Relaxed structures: Pm-3m KMgF3(100) on I-4 ZnIn2Se4(001)

4 cells of KMgF3(100) on 2 of ZnIn2Se4(001), with [011] along [010]; the film is strained by +2.1% and +2.1% in the plane and −0.9% along its normal. The learned potential PET-MAD placed the film on the substrate, for up to three pairs of terminations. DFT then relaxed up to 6 Å on each side of the interface, with the rest of the substrate held and the rest of the film rigid, and the same atoms of each slab alone.

The interface (60 F, 16 In, 20 K, 20 Mg, 32 Se and 8 Zn atoms), relaxed in r2SCAN+rVV10:
156
Lattice="0 5.7044 0 -11.4088 0 0 0 0 56" pbc="T T F"
Se -6.979 1.73 7.606
Se -10.137 3.967 7.599
Se -1.123 1.814 7.788
Se -4.58 3.88 7.782
In -2.841 5.69 7.904
Zn -8.557 2.855 9.06
In -6.036 0.055 9.191
In -11.07 5.643 9.194
Zn -2.853 2.849 9.363
Se -4.12 1.234 10.702
Se -1.585 4.466 10.699
Se -9.683 1.389 10.78
Se -7.427 4.317 10.779
In -5.704 2.852 12.061
In 0 2.852 12.061
Se -7.207 1.229 13.43
Se -1.502 1.229 13.43
Se -9.907 4.476 13.43
Se -4.202 4.476 13.43
Zn -5.704 0 14.947
Zn 0 0 14.947
In -8.557 2.852 14.947
In -2.852 2.852 14.947
Se -10.18 1.502 16.465
Se -4.476 1.502 16.465
Se -6.933 4.202 16.465
Se -1.229 4.202 16.465
In -8.557 0 17.834
In -2.852 0 17.834
Se -7.054 1.624 19.203
Se -1.35 1.624 19.203
Se -10.059 4.081 19.203
Se -4.354 4.081 19.203
In -5.704 0 20.721
In 0 0 20.721
Zn -8.557 2.852 20.721
Zn -2.852 2.852 20.721
Se -9.785 1.35 22.239
Se -4.081 1.35 22.239
Se -7.328 4.354 22.239
Se -1.624 4.354 22.239
In -5.704 2.852 23.608
In 0 2.852 23.608
Se -4.08 4.424 24.874
Se -9.92 4.577 24.903
Se -7.22 1.277 24.979
Se -1.439 1.333 25.159
Zn -5.551 5.673 26.278
In -8.578 3.031 26.418
Zn -11.382 5.626 26.586
In -2.87 2.951 26.701
Se -6.797 4.217 27.917
Se -4.569 1.33 28.027
Se -9.755 1.368 28.004
Se -1.463 4.537 28.081
In -7.229 0.966 28.952
F -8.15 2.441 30.516
F -5.829 0.051 30.611
F -8.404 5.524 30.583
Mg -10.005 1.313 30.743
Mg -4.061 1.339 30.755
F -2.689 2.721 30.808
F -5.52 2.754 30.818
Mg -6.949 4.061 30.753
Mg -1.317 4.171 30.751
F -11.305 5.601 30.848
F -11.229 2.798 30.872
F -2.801 5.559 30.892
F -9.736 1.317 32.678
F -4.222 1.274 32.716
K -1.327 1.311 32.676
F -7.076 4.145 32.677
K -4.1 4.141 32.701
K -9.912 4.185 32.706
F -1.31 4.158 32.737
K -6.985 1.287 32.777
Mg -9.856 1.308 34.666
Mg -4.157 1.295 34.674
F -11.275 2.728 34.66
F -8.432 2.731 34.677
F -5.595 2.726 34.664
F -2.738 2.724 34.674
Mg -7.016 4.149 34.675
Mg -1.306 4.156 34.674
F -11.275 5.589 34.657
F -8.431 5.58 34.672
F -5.594 5.567 34.665
F -2.735 5.58 34.687
F -9.862 1.301 36.634
K -7.01 1.301 36.634
F -4.158 1.301 36.634
K -1.306 1.301 36.634
K -9.862 4.153 36.634
F -7.01 4.153 36.634
K -4.158 4.153 36.634
F -1.306 4.153 36.634
Mg -9.862 1.301 38.591
Mg -4.158 1.301 38.591
F -11.288 2.727 38.591
F -8.436 2.727 38.591
F -5.584 2.727 38.591
F -2.732 2.727 38.591
Mg -7.01 4.153 38.591
Mg -1.306 4.153 38.591
F -11.288 5.579 38.591
F -8.436 5.579 38.591
F -5.584 5.579 38.591
F -2.732 5.579 38.591
F -9.862 1.301 40.548
K -7.01 1.301 40.548
F -4.158 1.301 40.548
K -1.306 1.301 40.548
K -9.862 4.153 40.548
F -7.01 4.153 40.548
K -4.158 4.153 40.548
F -1.306 4.153 40.548
Mg -9.862 1.301 42.505
Mg -4.158 1.301 42.505
F -11.288 2.727 42.505
F -8.436 2.727 42.505
F -5.584 2.727 42.505
F -2.732 2.727 42.505
Mg -7.01 4.153 42.505
Mg -1.306 4.153 42.505
F -11.288 5.579 42.505
F -8.436 5.579 42.505
F -5.584 5.579 42.505
F -2.732 5.579 42.505
F -9.863 1.302 44.47
K -7.012 1.299 44.453
F -4.159 1.302 44.47
K -1.308 1.299 44.453
K -9.865 4.151 44.453
F -7.011 4.155 44.47
K -4.16 4.151 44.453
F -1.307 4.155 44.47
Mg -9.864 1.302 46.443
Mg -4.159 1.302 46.443
F -11.288 2.729 46.424
F -8.435 2.728 46.422
F -5.584 2.729 46.424
F -2.731 2.728 46.422
Mg -7.011 4.154 46.443
Mg -1.307 4.154 46.443
F -11.287 5.58 46.422
F -8.436 5.581 46.424
F -5.583 5.58 46.422
F -2.731 5.581 46.424
K -7.009 1.304 48.298
K -1.304 1.304 48.298
K -9.861 4.156 48.298
K -4.156 4.156 48.298
F -9.865 1.304 48.398
F -4.16 1.304 48.398
F -7.012 4.156 48.398
F -1.308 4.156 48.398

The strained slab of Pm-3m KMgF3(100) alone (60 F, 20 K and 20 Mg atoms), relaxed in r2SCAN+rVV10:
100
Lattice="0 5.7044 0 -11.4088 0 0 0 0 30.72" pbc="T T F"
F -11.294 2.731 6.504
F -8.443 2.733 6.506
F -5.59 2.731 6.504
F -2.738 2.733 6.506
F -11.295 5.585 6.506
F -8.442 5.583 6.504
F -5.591 5.585 6.506
F -2.738 5.583 6.504
Mg -9.867 1.306 6.61
Mg -4.162 1.306 6.61
Mg -7.015 4.158 6.61
Mg -1.31 4.158 6.61
F -9.868 1.305 8.531
K -7.015 1.306 8.469
F -4.163 1.305 8.531
K -1.31 1.306 8.469
K -9.867 4.159 8.469
F -7.016 4.157 8.531
K -4.162 4.159 8.469
F -1.311 4.157 8.531
Mg -9.866 1.304 10.492
Mg -4.162 1.304 10.492
F -11.293 2.729 10.484
F -8.441 2.73 10.485
F -5.589 2.729 10.484
F -2.736 2.73 10.485
Mg -7.014 4.156 10.492
Mg -1.31 4.156 10.492
F -11.293 5.582 10.485
F -8.441 5.582 10.484
F -5.589 5.582 10.485
F -2.737 5.582 10.484
F -9.867 1.304 12.452
K -7.014 1.304 12.452
F -4.162 1.304 12.452
K -1.31 1.304 12.452
K -9.867 4.157 12.452
F -7.014 4.157 12.452
K -4.162 4.157 12.452
F -1.31 4.157 12.452
Mg -9.867 1.304 14.409
Mg -4.162 1.304 14.409
F -11.293 2.731 14.409
F -8.44 2.731 14.409
F -5.588 2.731 14.409
F -2.736 2.731 14.409
Mg -7.014 4.157 14.409
Mg -1.31 4.157 14.409
F -11.293 5.583 14.409
F -8.44 5.583 14.409
F -5.588 5.583 14.409
F -2.736 5.583 14.409
F -9.867 1.304 16.366
K -7.014 1.304 16.366
F -4.162 1.304 16.366
K -1.31 1.304 16.366
K -9.867 4.157 16.366
F -7.014 4.157 16.366
K -4.162 4.157 16.366
F -1.31 4.157 16.366
Mg -9.867 1.304 18.323
Mg -4.162 1.304 18.323
F -11.293 2.731 18.323
F -8.44 2.731 18.323
F -5.588 2.731 18.323
F -2.736 2.731 18.323
Mg -7.014 4.157 18.323
Mg -1.31 4.157 18.323
F -11.293 5.583 18.323
F -8.44 5.583 18.323
F -5.588 5.583 18.323
F -2.736 5.583 18.323
F -9.867 1.306 20.288
K -7.017 1.303 20.27
F -4.163 1.306 20.288
K -1.312 1.303 20.27
K -9.869 4.155 20.27
F -7.015 4.158 20.288
K -4.164 4.155 20.27
F -1.311 4.158 20.288
F -11.292 2.732 22.242
F -8.439 2.731 22.239
F -5.588 2.732 22.242
F -2.735 2.731 22.239
F -11.292 5.584 22.239
F -8.44 5.585 22.242
F -5.587 5.584 22.239
F -2.736 5.585 22.242
Mg -9.868 1.305 22.261
Mg -4.164 1.305 22.261
Mg -7.016 4.158 22.261
Mg -1.311 4.158 22.261
K -7.013 1.307 24.115
K -1.308 1.307 24.115
K -9.865 4.16 24.115
K -4.161 4.16 24.115
F -9.869 1.308 24.216
F -4.164 1.308 24.216
F -7.017 4.16 24.216
F -1.312 4.16 24.216

The interface (60 F, 16 In, 20 K, 20 Mg, 32 Se and 8 Zn atoms), relaxed in r2SCAN+rVV10:
156
Lattice="0 5.7044 0 -11.4088 0 0 0 0 56" pbc="T T F"
Se -6.979 1.73 7.368
Se -10.137 3.967 7.361
Se -4.58 3.88 7.545
Se -1.123 1.814 7.551
In -2.841 5.69 7.667
Zn -8.557 2.855 8.822
In -6.036 0.055 8.954
In -11.07 5.643 8.956
Zn -2.853 2.849 9.126
Se -4.12 1.234 10.465
Se -9.683 1.389 10.543
Se -7.427 4.317 10.542
Se -1.585 4.466 10.461
In -5.704 2.852 11.823
In 0 2.852 11.823
Se -7.207 1.229 13.192
Se -1.502 1.229 13.192
Se -9.907 4.476 13.192
Se -4.202 4.476 13.192
Zn -5.704 0 14.71
Zn 0 0 14.71
In -8.557 2.852 14.71
In -2.852 2.852 14.71
Se -10.18 1.502 16.228
Se -4.476 1.502 16.228
Se -6.933 4.202 16.228
Se -1.229 4.202 16.228
In -8.557 0 17.597
In -2.852 0 17.597
Se -7.054 1.624 18.966
Se -1.35 1.624 18.966
Se -10.059 4.081 18.966
Se -4.354 4.081 18.966
In -5.704 0 20.484
In 0 0 20.484
Zn -8.557 2.852 20.484
Zn -2.852 2.852 20.484
Se -9.785 1.35 22.002
Se -4.081 1.35 22.002
Se -7.328 4.354 22.002
Se -1.624 4.354 22.002
In -5.704 2.852 23.371
In 0 2.852 23.371
Se -4.05 4.411 24.606
Se -7.229 1.262 24.709
Se -9.96 4.602 24.702
Se -1.423 1.361 24.971
Zn -5.516 5.667 25.984
In -8.581 3.03 26.143
Zn -0.017 5.615 26.418
In -2.859 2.997 26.496
Se -6.752 4.152 27.651
Se -4.556 1.268 27.786
Se -9.706 1.462 27.867
Se -1.497 4.565 27.95
In -7.182 0.913 28.408
F -7.01 0.858 30.554
K -3.73 0.737 30.898
F -3.965 3.631 30.929
K -9.88 0.784 31.041
F -1.098 0.809 31.01
K -1.087 3.594 30.977
F -9.671 3.669 30.965
K -6.827 3.66 30.993
F -5.446 2.202 32.811
Mg -3.982 3.636 32.844
F -5.441 5.105 32.791
Mg -6.839 0.805 32.887
Mg -1.133 0.787 32.928
F -8.232 2.208 32.858
Mg -9.678 3.65 32.881
F -8.227 5.101 32.852
F -2.56 5.061 32.946
F -11.098 2.219 32.974
F -2.568 2.207 32.952
F -11.104 5.068 32.975
F -6.821 0.796 34.846
K -3.981 0.793 34.849
F -4.049 3.65 34.834
K -9.689 0.797 34.872
F -1.137 0.793 34.88
K -1.136 3.645 34.86
F -9.625 3.651 34.853
K -6.829 3.652 34.864
Mg -6.834 0.796 36.819
Mg -1.13 0.796 36.819
F -11.113 2.222 36.819
F -8.261 2.222 36.819
F -5.408 2.222 36.819
F -2.556 2.222 36.819
Mg -9.687 3.648 36.819
Mg -3.982 3.648 36.819
F -11.113 5.074 36.819
F -8.261 5.074 36.819
F -5.408 5.074 36.819
F -2.556 5.074 36.819
K -9.687 0.796 38.776
F -6.834 0.796 38.776
K -3.982 0.796 38.776
F -1.13 0.796 38.776
F -9.687 3.648 38.776
K -6.834 3.648 38.776
F -3.982 3.648 38.776
K -1.13 3.648 38.776
Mg -6.834 0.796 40.732
Mg -1.13 0.796 40.732
F -11.113 2.222 40.732
F -8.261 2.222 40.732
F -5.408 2.222 40.732
F -2.556 2.222 40.732
Mg -9.687 3.648 40.732
Mg -3.982 3.648 40.732
F -11.113 5.074 40.732
F -8.261 5.074 40.732
F -5.408 5.074 40.732
F -2.556 5.074 40.732
K -9.687 0.796 42.689
F -6.834 0.796 42.689
K -3.982 0.796 42.689
F -1.13 0.796 42.689
F -9.687 3.648 42.689
K -6.834 3.648 42.689
F -3.982 3.648 42.689
K -1.13 3.648 42.689
Mg -6.834 0.797 44.648
Mg -1.129 0.797 44.648
Mg -9.686 3.649 44.648
Mg -3.982 3.649 44.648
F -11.114 2.222 44.657
F -8.262 2.221 44.658
F -5.41 2.222 44.657
F -2.558 2.221 44.658
F -11.114 5.073 44.658
F -8.262 5.074 44.657
F -5.41 5.073 44.658
F -2.558 5.074 44.657
F -6.836 0.796 46.61
F -1.132 0.796 46.61
F -9.688 3.649 46.61
F -3.984 3.649 46.61
K -9.689 0.798 46.673
K -3.984 0.798 46.673
K -6.837 3.65 46.673
K -1.132 3.65 46.673
Mg -6.835 0.798 48.532
Mg -1.13 0.798 48.532
Mg -9.687 3.65 48.532
Mg -3.982 3.65 48.532
F -11.115 2.225 48.638
F -8.264 2.221 48.641
F -5.41 2.225 48.638
F -2.56 2.221 48.641
F -11.116 5.074 48.641
F -8.262 5.077 48.638
F -5.412 5.074 48.641
F -2.558 5.077 48.638

The strained slab of Pm-3m KMgF3(100) alone (60 F, 20 K and 20 Mg atoms), relaxed in r2SCAN+rVV10:
100
Lattice="0 5.7044 0 -11.4088 0 0 0 0 30.72" pbc="T T F"
F -6.835 0.803 6.504
F -1.131 0.803 6.504
F -9.687 3.655 6.504
F -3.983 3.655 6.504
K -9.686 0.804 6.604
K -3.981 0.804 6.604
K -6.834 3.656 6.604
K -1.129 3.656 6.604
Mg -6.834 0.803 8.454
Mg -1.13 0.803 8.454
F -11.113 2.229 8.482
F -8.261 2.229 8.482
F -5.408 2.229 8.482
F -2.556 2.229 8.482
Mg -9.686 3.655 8.454
Mg -3.982 3.655 8.454
F -11.113 5.081 8.482
F -8.26 5.081 8.482
F -5.408 5.081 8.482
F -2.556 5.081 8.482
K -9.686 0.803 10.447
F -6.834 0.803 10.431
K -3.982 0.803 10.447
F -1.13 0.803 10.431
F -9.687 3.655 10.431
K -6.834 3.655 10.447
F -3.982 3.655 10.431
K -1.129 3.655 10.447
Mg -6.834 0.802 12.396
Mg -1.129 0.802 12.396
F -11.112 2.228 12.396
F -8.26 2.228 12.396
F -5.408 2.228 12.396
F -2.555 2.228 12.396
Mg -9.686 3.654 12.396
Mg -3.982 3.654 12.396
F -11.112 5.081 12.396
F -8.26 5.081 12.396
F -5.408 5.081 12.396
F -2.555 5.081 12.396
K -9.686 0.802 14.353
F -6.834 0.802 14.353
K -3.982 0.802 14.353
F -1.129 0.802 14.353
F -9.686 3.654 14.353
K -6.834 3.654 14.353
F -3.982 3.654 14.353
K -1.129 3.654 14.353
Mg -6.834 0.802 16.31
Mg -1.129 0.802 16.31
F -11.112 2.228 16.31
F -8.26 2.228 16.31
F -5.408 2.228 16.31
F -2.555 2.228 16.31
Mg -9.686 3.654 16.31
Mg -3.982 3.654 16.31
F -11.112 5.081 16.31
F -8.26 5.081 16.31
F -5.408 5.081 16.31
F -2.555 5.081 16.31
K -9.686 0.802 18.267
F -6.834 0.802 18.267
K -3.982 0.802 18.267
F -1.129 0.802 18.267
F -9.686 3.654 18.267
K -6.834 3.654 18.267
F -3.982 3.654 18.267
K -1.129 3.654 18.267
Mg -6.833 0.803 20.225
Mg -1.129 0.803 20.225
F -11.114 2.228 20.235
F -8.261 2.227 20.235
F -5.409 2.228 20.235
F -2.557 2.227 20.235
Mg -9.685 3.655 20.225
Mg -3.981 3.655 20.225
F -11.114 5.079 20.235
F -8.262 5.081 20.235
F -5.409 5.079 20.235
F -2.557 5.081 20.235
F -6.835 0.803 22.188
F -1.131 0.803 22.188
F -9.688 3.655 22.188
F -3.983 3.655 22.188
K -9.688 0.804 22.251
K -3.984 0.804 22.251
K -6.836 3.656 22.251
K -1.131 3.656 22.251
Mg -6.834 0.805 24.11
Mg -1.129 0.805 24.11
Mg -9.686 3.657 24.11
Mg -3.982 3.657 24.11
F -11.114 2.231 24.216
F -8.263 2.228 24.218
F -5.409 2.231 24.216
F -2.559 2.228 24.218
F -11.116 5.08 24.218
F -8.262 5.084 24.216
F -5.411 5.08 24.218
F -2.557 5.084 24.216
